Relaxed point defects in Ca2Y7Pd6 (R3)

Each is one defect in a periodic cell, named by the atoms that it adds and removes. Nearby atoms may have rearranged, and its site needn't be the most stable one. Unless it was free, the lattice is the bulk crystal's, which may come from another functional.

One interstitial H atom (Ca6HPd18Y21, net moment 0.8 μB), relaxed in r2SCAN with the lattice free:
46
Lattice="-8.8268 0 0 4.4134 7.6442 0 0 0 -16.4343" pbc="T T T"
Ca -4.409 7.642 -16.408
H 0.004 5.094 -16.047
Y -0.958 3.233 -15.252
Y 2.098 5.191 -15.252
Y -1.126 6.858 -15.252
Pd -2.619 0.412 -14.833
Pd -7.152 2.063 -14.833
Pd -3.456 5.163 -14.833
Y -4.409 2.546 -14.357
Ca -4.409 7.642 -13.069
Pd -6.018 0.539 -12.654
Pd -1.866 2.156 -12.654
Pd -5.342 4.943 -12.654
Y 1.175 3.272 -12.195
Y -2.158 4.992 -12.195
Y 0.997 7.018 -12.195
Ca -4.409 2.546 -10.962
Y -6.643 0.091 -9.771
Y -1.166 1.839 -9.771
Y -5.418 5.708 -9.771
Pd -3.441 0.061 -9.354
Pd -7.045 2.95 -9.354
Pd -2.741 4.627 -9.354
Y 0.004 5.094 -8.804
Ca -4.409 2.546 -7.603
Pd -1.601 3.093 -7.142
Pd 2.54 4.704 -7.142
Pd -0.926 7.485 -7.142
Y 1.008 1.932 -6.699
Y -3.235 5.806 -6.699
Y 2.241 7.544 -6.699
Ca 0.004 5.094 -5.406
Y -5.385 0.625 -4.28
Y -2.257 2.661 -4.28
Y -5.584 4.352 -4.28
Pd 0.97 2.605 -3.855
Pd -2.633 5.502 -3.855
Pd 1.677 7.175 -3.855
Y -4.409 7.642 -3.386
Ca 0.004 5.094 -1.988
Pd -0.91 2.361 -1.695
Pd 2.828 5.669 -1.695
Pd -1.905 7.252 -1.695
Y -3.231 0.787 -1.235
Y -6.521 2.406 -1.235
Y -3.475 4.445 -1.235
